Relaxed structures: Fm-3m NaBr(110) on P42/mmc PtS(100)

5 cells of NaBr(110) on 6 of PtS(100), with [1-11] along [010]; the film is strained by +2.2% and +1.8% in the plane and −1.4% along its normal. The learned potential PET-MAD placed the film on the substrate, for up to three pairs of terminations. DFT then relaxed up to 6 Å on each side of the interface, with the rest of the substrate held and the rest of the film rigid, and the same atoms of each slab alone.

The interface (45 Br, 45 Na, 84 Pt and 84 S atoms), relaxed in r2SCAN+rVV10:
258
Lattice="-10.4293 0 0 -3.4764 -12.2425 0 0 0 56" pbc="T T F"
Pt -10.485 -3.064 7.063
Pt -7.009 -3.064 7.063
Pt -3.532 -3.064 7.063
S -10.436 -10.716 8.473
S -6.959 -10.716 8.473
S -3.483 -10.716 8.473
S -10.436 -7.66 8.467
S -6.96 -7.66 8.467
S -3.483 -7.66 8.467
Pt -12.173 -12.236 8.63
Pt -8.697 -12.236 8.63
Pt -5.221 -12.236 8.63
Pt -8.697 -6.138 8.626
Pt -5.22 -6.138 8.626
Pt -1.744 -6.138 8.626
S -10.436 -4.651 8.628
S -6.959 -4.651 8.628
S -3.483 -4.651 8.628
S -10.435 -1.48 8.627
S -6.958 -1.48 8.627
S -3.482 -1.48 8.627
Pt -10.432 -9.185 10.197
Pt -6.956 -9.185 10.197
Pt -3.48 -9.185 10.197
Pt -10.429 -3.063 10.297
Pt -6.953 -3.063 10.297
Pt -3.477 -3.063 10.297
Pt -12.166 -12.232 11.995
Pt -8.689 -12.232 11.995
Pt -5.213 -12.232 11.995
S -10.428 -10.702 11.962
S -6.952 -10.702 11.962
S -3.475 -10.702 11.962
S -10.427 -7.664 11.96
S -6.95 -7.664 11.96
S -3.474 -7.664 11.96
Pt -12.166 -6.134 11.995
Pt -8.689 -6.134 11.995
Pt -5.213 -6.134 11.995
S -10.428 -4.609 12.013
S -6.952 -4.609 12.013
S -3.475 -4.609 12.013
S -10.427 -1.515 12.011
S -6.95 -1.515 12.011
S -3.474 -1.515 12.011
Pt -10.429 -9.182 13.71
Pt -6.953 -9.182 13.71
Pt -3.476 -9.182 13.71
Pt -10.429 -3.061 13.71
Pt -6.953 -3.061 13.71
Pt -3.476 -3.061 13.71
S -10.429 -10.712 15.449
S -6.953 -10.712 15.449
S -3.476 -10.712 15.449
S -10.429 -7.652 15.449
S -6.953 -7.652 15.449
S -3.476 -7.652 15.449
Pt -8.691 -6.121 15.449
Pt -5.215 -6.121 15.449
Pt -1.738 -6.121 15.449
S -10.429 -4.591 15.449
S -6.953 -4.591 15.449
S -3.476 -4.591 15.449
S -10.429 -1.53 15.449
S -6.953 -1.53 15.449
S -3.476 -1.53 15.449
Pt -8.691 0 15.449
Pt -5.215 0 15.449
Pt -1.738 0 15.449
Pt -10.429 -9.182 17.187
Pt -6.953 -9.182 17.187
Pt -3.476 -9.182 17.187
Pt -10.429 -3.061 17.187
Pt -6.953 -3.061 17.187
Pt -3.476 -3.061 17.187
S -10.429 -10.712 18.925
S -6.953 -10.712 18.925
S -3.476 -10.712 18.925
S -10.429 -7.652 18.925
S -6.953 -7.652 18.925
S -3.476 -7.652 18.925
Pt -8.691 -6.121 18.925
Pt -5.215 -6.121 18.925
Pt -1.738 -6.121 18.925
S -10.429 -4.591 18.925
S -6.953 -4.591 18.925
S -3.476 -4.591 18.925
S -10.429 -1.53 18.925
S -6.953 -1.53 18.925
S -3.476 -1.53 18.925
Pt -8.691 0 18.925
Pt -5.215 0 18.925
Pt -1.738 0 18.925
Pt -10.429 -9.182 20.663
Pt -6.953 -9.182 20.663
Pt -3.476 -9.182 20.663
Pt -10.429 -3.061 20.663
Pt -6.953 -3.061 20.663
Pt -3.476 -3.061 20.663
S -10.429 -10.712 22.402
S -6.953 -10.712 22.402
S -3.476 -10.712 22.402
S -10.429 -7.652 22.402
S -6.953 -7.652 22.402
S -3.476 -7.652 22.402
Pt -8.691 -6.121 22.402
Pt -5.215 -6.121 22.402
Pt -1.738 -6.121 22.402
S -10.429 -4.591 22.402
S -6.953 -4.591 22.402
S -3.476 -4.591 22.402
S -10.429 -1.53 22.402
S -6.953 -1.53 22.402
S -3.476 -1.53 22.402
Pt -8.691 0 22.402
Pt -5.215 0 22.402
Pt -1.738 0 22.402
Pt -10.429 -9.182 24.14
Pt -6.953 -9.182 24.14
Pt -3.476 -9.182 24.14
Pt -10.429 -3.061 24.14
Pt -6.953 -3.061 24.14
Pt -3.476 -3.061 24.14
S -10.385 -10.723 25.848
S -6.918 -10.729 25.848
S -3.442 -10.736 25.83
S -6.995 -7.641 25.849
S -3.512 -7.626 25.831
S -10.469 -7.635 25.852
Pt -8.732 -6.112 25.866
Pt -5.258 -6.11 25.875
Pt -1.777 -6.102 25.876
S -10.459 -4.574 25.899
S -6.995 -4.574 25.909
S -3.519 -4.569 25.911
S -10.39 -1.543 25.896
S -6.912 -1.546 25.904
S -3.444 -1.546 25.895
Pt -8.649 -0.009 25.873
Pt -5.175 -0.011 25.853
Pt -1.701 -0.014 25.859
Pt -3.478 -9.174 27.537
Pt -10.411 -9.177 27.58
Pt -6.973 -9.186 27.574
Pt -10.404 -3.069 27.657
Pt -6.947 -3.055 27.683
Pt -3.503 -3.042 27.677
Pt -12.062 -12.19 29.19
Pt -5.114 -12.185 29.207
S -10.333 -10.716 29.243
S -3.386 -10.709 29.21
S -3.537 -7.603 29.202
Pt -5.313 -6.156 29.224
Pt -1.827 -6.119 29.202
S -6.82 -10.657 29.342
S -10.601 -7.697 29.349
S -7.069 -7.655 29.258
Pt -8.81 -6.191 29.294
S -3.38 -1.458 29.332
Pt -8.583 -12.176 29.356
S -10.491 -4.614 29.36
S -7.073 -4.63 29.393
S -3.581 -4.59 29.418
S -10.331 -1.502 29.369
S -6.86 -1.491 29.386
Pt -11.187 -9.361 30.84
Pt -3.753 -9.103 30.858
Pt -6.597 -9.042 30.968
Na -8.745 -3.07 31.355
Na -1.625 -1.493 31.883
Na -5.452 -4.546 32.077
Na -2.01 -6.489 32.277
Br -11.415 -11.306 32.441
Br -5.039 -10.431 32.573
Br -7.143 -7.161 32.596
Br -4.2 -2.119 32.739
Na -9.069 -9.449 32.751
Br -11.012 -4.177 32.775
Br -7.515 -3.406 34.241
Br -11.085 -8.076 34.384
Br -4.032 -5.93 34.359
Na -9.355 -5.654 34.585
Na -5.901 -0.883 34.556
Na -12.955 -10.705 34.695
Na -2.473 -3.297 34.717
Br -0.648 -0.897 34.661
Br -7.735 -10.698 34.807
Na -5.866 -8.359 34.774
Na -5.88 -4.565 36.497
Na -9.329 -2.163 36.532
Na -5.905 -11.988 36.633
Br -11.128 -11.913 36.606
Br -7.637 -6.966 36.612
Na -2.384 -6.966 36.595
Na -9.428 -9.423 36.671
Br -4.11 -9.431 36.678
Br -11.099 -4.572 36.696
Br -4.214 -2.156 36.711
Na -12.851 -10.684 38.697
Br -7.636 -10.684 38.697
Br -11.112 -8.236 38.697
Na -5.898 -8.236 38.697
Na -9.374 -5.787 38.697
Br -4.16 -5.787 38.697
Br -7.636 -3.339 38.697
Na -2.421 -3.339 38.697
Na -5.898 -0.89 38.697
Br -0.683 -0.89 38.697
Br -11.112 -11.909 40.75
Na -5.898 -11.909 40.75
Na -9.374 -9.46 40.75
Br -4.16 -9.46 40.75
Br -7.636 -7.012 40.75
Na -2.421 -7.012 40.75
Br -11.112 -4.563 40.75
Na -5.898 -4.563 40.75
Na -9.374 -2.115 40.75
Br -4.16 -2.115 40.75
Na -12.851 -10.684 42.804
Br -7.636 -10.684 42.804
Br -11.112 -8.236 42.804
Na -5.898 -8.236 42.804
Na -9.374 -5.787 42.804
Br -4.16 -5.787 42.804
Br -7.636 -3.339 42.804
Na -2.421 -3.339 42.804
Na -5.898 -0.89 42.804
Br -0.683 -0.89 42.804
Na -5.901 -11.907 44.827
Na -9.377 -9.459 44.827
Na -2.425 -7.01 44.827
Na -5.901 -4.562 44.827
Na -9.377 -2.113 44.827
Br -11.111 -11.907 44.872
Br -4.158 -9.459 44.872
Br -7.634 -7.01 44.872
Br -11.111 -4.562 44.872
Br -4.158 -2.113 44.872
Br -7.636 -10.68 46.888
Br -11.113 -8.232 46.888
Br -4.16 -5.783 46.888
Br -7.636 -3.334 46.888
Br -0.683 -0.886 46.888
Na -12.844 -10.68 47.01
Na -5.891 -8.231 47.01
Na -9.367 -5.782 47.01
Na -2.414 -3.334 47.01
Na -5.891 -0.885 47.01
Na -5.899 -11.9 48.771
Na -9.375 -9.452 48.771
Na -2.422 -7.003 48.771
Na -5.899 -4.555 48.771
Na -9.375 -2.106 48.771
Br -11.108 -11.908 48.989
Br -4.155 -9.46 48.989
Br -7.631 -7.011 48.989
Br -11.108 -4.563 48.989
Br -4.155 -2.114 48.989

The strained slab of Fm-3m NaBr(110) alone (45 Br and 45 Na atoms), relaxed in r2SCAN+rVV10:
90
Lattice="-10.4293 0 0 -3.4764 -12.2425 0 0 0 30.24" pbc="T T F"
Br -11.11 -11.902 6.878
Br -4.162 -9.453 6.889
Br -7.633 -7.005 6.881
Br -11.109 -4.558 6.879
Br -4.157 -2.11 6.881
Na -5.905 -11.899 7.095
Na -9.37 -9.441 7.094
Na -2.424 -6.999 7.095
Na -5.901 -4.554 7.096
Na -9.379 -2.105 7.091
Na -12.845 -10.678 8.853
Na -5.896 -8.227 8.871
Na -9.371 -5.78 8.853
Na -2.417 -3.33 8.855
Na -5.898 -0.883 8.851
Br -7.639 -10.678 8.985
Br -11.113 -8.227 8.983
Br -4.158 -5.776 8.986
Br -7.637 -3.329 8.983
Br -0.686 -0.884 8.982
Br -11.111 -11.902 11.007
Na -5.899 -11.904 11.05
Br -4.157 -9.454 11.011
Br -7.63 -7.006 11.004
Br -11.108 -4.556 11.006
Na -5.895 -4.552 11.05
Br -4.156 -2.107 11.008
Na -9.374 -9.453 11.05
Na -2.42 -7.004 11.051
Na -9.375 -2.107 11.05
Na -12.848 -10.678 13.069
Br -7.633 -10.678 13.069
Br -11.11 -8.229 13.069
Na -5.895 -8.229 13.069
Na -9.371 -5.781 13.069
Br -4.157 -5.781 13.069
Br -7.633 -3.332 13.069
Na -2.419 -3.332 13.069
Na -5.895 -0.884 13.069
Br -0.68 -0.884 13.069
Br -11.11 -11.902 15.123
Na -5.895 -11.902 15.123
Na -9.371 -9.453 15.123
Br -4.157 -9.453 15.123
Br -7.633 -7.005 15.123
Na -2.419 -7.005 15.123
Br -11.11 -4.556 15.123
Na -5.895 -4.556 15.123
Na -9.371 -2.108 15.123
Br -4.157 -2.108 15.123
Na -12.848 -10.678 17.177
Br -7.633 -10.678 17.177
Br -11.11 -8.229 17.177
Na -5.895 -8.229 17.177
Na -9.371 -5.781 17.177
Br -4.157 -5.781 17.177
Br -7.633 -3.332 17.177
Na -2.419 -3.332 17.177
Na -5.895 -0.884 17.177
Br -0.68 -0.884 17.177
Br -11.108 -11.901 19.244
Na -5.898 -11.9 19.199
Na -9.375 -9.452 19.199
Br -4.155 -9.452 19.244
Br -7.631 -7.004 19.244
Na -2.422 -7.003 19.199
Br -11.108 -4.555 19.244
Na -5.898 -4.555 19.199
Na -9.375 -2.107 19.199
Br -4.155 -2.107 19.244
Br -7.633 -10.673 21.261
Br -11.11 -8.225 21.261
Br -4.157 -5.776 21.261
Br -7.633 -3.328 21.261
Br -0.68 -0.879 21.261
Na -12.841 -10.673 21.382
Na -5.888 -8.224 21.382
Na -9.364 -5.776 21.382
Na -2.412 -3.327 21.382
Na -5.888 -0.879 21.382
Na -5.896 -11.893 23.144
Na -9.373 -9.445 23.144
Na -2.42 -6.997 23.144
Na -5.896 -4.548 23.144
Na -9.373 -2.099 23.144
Br -11.105 -11.902 23.362
Br -4.152 -9.453 23.362
Br -7.629 -7.005 23.362
Br -11.105 -4.556 23.362
Br -4.152 -2.108 23.362

The interface (45 Br, 45 Na, 84 Pt and 84 S atoms), relaxed in r2SCAN+rVV10:
258
Lattice="-10.4293 0 0 -3.4764 -12.2425 0 0 0 57.6" pbc="T T F"
S -10.459 -10.734 7.175
S -6.982 -10.734 7.175
S -3.506 -10.734 7.175
S -10.459 -1.542 7.154
S -6.982 -1.542 7.154
S -3.506 -1.542 7.154
Pt -8.721 -0.016 7.256
Pt -5.245 -0.016 7.256
Pt -1.768 -0.016 7.256
Pt -10.446 -9.28 8.893
Pt -6.969 -9.28 8.893
Pt -3.493 -9.28 8.893
Pt -10.447 -2.977 8.889
Pt -6.971 -2.977 8.889
Pt -3.494 -2.977 8.889
S -10.437 -10.73 10.606
S -6.96 -10.73 10.606
S -3.484 -10.73 10.606
S -10.431 -7.645 10.561
S -6.954 -7.645 10.561
S -3.478 -7.645 10.561
Pt -8.693 -6.123 10.603
Pt -5.216 -6.123 10.603
Pt -1.74 -6.123 10.603
S -10.431 -4.604 10.566
S -6.954 -4.604 10.566
S -3.478 -4.604 10.566
S -10.436 -1.524 10.6
S -6.96 -1.524 10.6
S -3.483 -1.524 10.6
Pt -8.698 -0.005 10.563
Pt -5.221 -0.005 10.563
Pt -1.745 -0.005 10.563
Pt -10.433 -9.179 12.309
Pt -6.957 -9.179 12.309
Pt -3.481 -9.179 12.309
Pt -10.432 -3.067 12.31
Pt -6.956 -3.067 12.31
Pt -3.479 -3.067 12.31
S -10.429 -10.712 14.04
S -6.953 -10.712 14.04
S -3.476 -10.712 14.04
S -10.429 -7.652 14.04
S -6.953 -7.652 14.04
S -3.476 -7.652 14.04
Pt -8.691 -6.121 14.04
Pt -5.215 -6.121 14.04
Pt -1.738 -6.121 14.04
S -10.429 -4.591 14.04
S -6.953 -4.591 14.04
S -3.476 -4.591 14.04
S -10.429 -1.53 14.04
S -6.953 -1.53 14.04
S -3.476 -1.53 14.04
Pt -8.691 0 14.04
Pt -5.215 0 14.04
Pt -1.738 0 14.04
Pt -10.429 -9.182 15.778
Pt -6.953 -9.182 15.778
Pt -3.476 -9.182 15.778
Pt -10.429 -3.061 15.778
Pt -6.953 -3.061 15.778
Pt -3.476 -3.061 15.778
S -10.429 -10.712 17.517
S -6.953 -10.712 17.517
S -3.476 -10.712 17.517
S -10.429 -7.652 17.517
S -6.953 -7.652 17.517
S -3.476 -7.652 17.517
Pt -8.691 -6.121 17.517
Pt -5.215 -6.121 17.517
Pt -1.738 -6.121 17.517
S -10.429 -4.591 17.517
S -6.953 -4.591 17.517
S -3.476 -4.591 17.517
S -10.429 -1.53 17.517
S -6.953 -1.53 17.517
S -3.476 -1.53 17.517
Pt -8.691 0 17.517
Pt -5.215 0 17.517
Pt -1.738 0 17.517
Pt -10.429 -9.182 19.255
Pt -6.953 -9.182 19.255
Pt -3.476 -9.182 19.255
Pt -10.429 -3.061 19.255
Pt -6.953 -3.061 19.255
Pt -3.476 -3.061 19.255
S -10.429 -10.712 20.993
S -6.953 -10.712 20.993
S -3.476 -10.712 20.993
S -10.429 -7.652 20.993
S -6.953 -7.652 20.993
S -3.476 -7.652 20.993
Pt -8.691 -6.121 20.993
Pt -5.215 -6.121 20.993
Pt -1.738 -6.121 20.993
S -10.429 -4.591 20.993
S -6.953 -4.591 20.993
S -3.476 -4.591 20.993
S -10.429 -1.53 20.993
S -6.953 -1.53 20.993
S -3.476 -1.53 20.993
Pt -8.691 0 20.993
Pt -5.215 0 20.993
Pt -1.738 0 20.993
Pt -10.429 -9.182 22.731
Pt -6.953 -9.182 22.731
Pt -3.476 -9.182 22.731
Pt -10.429 -3.061 22.731
Pt -6.953 -3.061 22.731
Pt -3.476 -3.061 22.731
S -10.429 -10.712 24.469
S -6.953 -10.712 24.469
S -3.476 -10.712 24.469
S -10.429 -7.652 24.469
S -6.953 -7.652 24.469
S -3.476 -7.652 24.469
Pt -8.691 -6.121 24.469
Pt -5.215 -6.121 24.469
Pt -1.738 -6.121 24.469
S -10.429 -4.591 24.469
S -6.953 -4.591 24.469
S -3.476 -4.591 24.469
S -10.429 -1.53 24.469
S -6.953 -1.53 24.469
S -3.476 -1.53 24.469
Pt -8.691 0 24.469
Pt -5.215 0 24.469
Pt -1.738 0 24.469
Pt -10.425 -9.177 26.213
Pt -6.958 -9.178 26.211
Pt -3.476 -9.177 26.212
Pt -10.425 -3.065 26.211
Pt -6.957 -3.066 26.213
Pt -3.476 -3.065 26.212
Pt -8.69 -12.239 27.84
Pt -8.693 -0.004 27.84
Pt -1.738 0 27.831
S -10.436 -10.734 27.921
S -6.948 -10.732 27.923
S -3.475 -10.732 27.925
S -3.477 -7.652 27.95
S -6.957 -7.645 27.946
S -10.425 -4.598 27.945
S -3.476 -4.591 27.95
S -10.433 -1.511 27.923
S -6.947 -1.508 27.921
S -3.478 -1.511 27.925
S -10.423 -7.651 27.955
S -6.958 -4.591 27.955
Pt -12.165 -6.123 28.09
Pt -5.217 -6.12 28.091
Pt -8.691 -6.121 28.154
Pt -10.478 -9.14 29.608
Pt -6.919 -9.123 29.605
Pt -3.46 -9.126 29.617
Pt -10.463 -3.121 29.605
Pt -6.907 -3.102 29.608
Pt -3.491 -3.117 29.617
Pt -8.691 -6.122 31.068
Pt -5.211 -6.13 31.135
Pt -1.743 -6.112 31.135
S -6.958 -7.654 31.272
S -10.435 -7.645 31.274
S -3.467 -7.646 31.291
S -10.424 -4.589 31.273
S -6.949 -4.598 31.274
S -3.486 -4.596 31.29
Br -12.208 -11.05 33.851
Br -5.189 -1.214 33.854
Na -10.495 -8.587 34.12
Na -3.487 -6.134 34.105
Na -6.904 -3.676 34.124
Br -5.283 -8.717 34.177
Br -1.684 -3.551 34.182
Na -6.99 -11.065 34.277
Br -8.697 -6.13 34.265
Na -10.408 -1.202 34.274
Na -6.96 -0.01 35.904
Na -3.437 -9.841 36.012
Na -3.531 -2.424 36.013
Br -8.768 -9.818 36.089
Br -12.2 -7.355 36.057
Na -6.935 -7.393 36.109
Na -10.461 -4.873 36.112
Br -5.197 -4.91 36.059
Br -8.63 -2.445 36.091
Br -1.745 -0.011 36.155
Br -12.166 -11.04 38.112
Br -5.23 -1.225 38.112
Na -6.971 -11.015 38.186
Na -10.455 -8.573 38.166
Br -5.211 -8.585 38.181
Br -8.698 -6.133 38.187
Na -3.483 -6.132 38.161
Na -6.942 -3.691 38.166
Br -1.756 -3.68 38.182
Na -10.427 -1.25 38.187
Br -8.698 -9.805 40.209
Na -3.484 -9.805 40.209
Br -12.175 -7.357 40.209
Na -6.96 -7.357 40.209
Na -10.437 -4.908 40.209
Br -5.222 -4.908 40.209
Br -8.698 -2.459 40.209
Na -3.484 -2.459 40.209
Na -6.96 -0.011 40.209
Br -1.745 -0.011 40.209
Br -12.175 -11.029 42.263
Na -6.96 -11.029 42.263
Na -10.437 -8.581 42.263
Br -5.222 -8.581 42.263
Br -8.698 -6.132 42.263
Na -3.484 -6.132 42.263
Na -6.96 -3.684 42.263
Br -1.745 -3.684 42.263
Na -10.437 -1.235 42.263
Br -5.222 -1.235 42.263
Br -8.698 -9.805 44.316
Na -3.484 -9.805 44.316
Br -12.175 -7.357 44.316
Na -6.96 -7.357 44.316
Na -10.437 -4.908 44.316
Br -5.222 -4.908 44.316
Br -8.698 -2.459 44.316
Na -3.484 -2.459 44.316
Na -6.96 -0.011 44.316
Br -1.745 -0.011 44.316
Na -6.963 -11.028 46.339
Na -10.44 -8.579 46.339
Na -3.487 -6.131 46.339
Na -6.963 -3.682 46.339
Na -10.44 -1.234 46.339
Br -12.173 -11.028 46.384
Br -5.22 -8.58 46.384
Br -8.697 -6.131 46.384
Br -1.744 -3.683 46.384
Br -5.22 -1.234 46.384
Br -8.699 -9.801 48.4
Br -12.175 -7.352 48.4
Br -5.222 -4.904 48.4
Br -8.699 -2.455 48.4
Br -1.746 -0.007 48.4
Na -3.477 -9.8 48.522
Na -6.953 -7.352 48.522
Na -10.43 -4.903 48.522
Na -3.477 -2.455 48.522
Na -6.953 -0.006 48.522
Na -6.961 -11.021 50.284
Na -10.438 -8.572 50.284
Na -3.485 -6.124 50.284
Na -6.961 -3.675 50.284
Na -10.438 -1.227 50.284
Br -12.17 -11.029 50.501
Br -5.218 -8.581 50.501
Br -8.694 -6.132 50.501
Br -1.741 -3.683 50.501
Br -5.218 -1.235 50.501
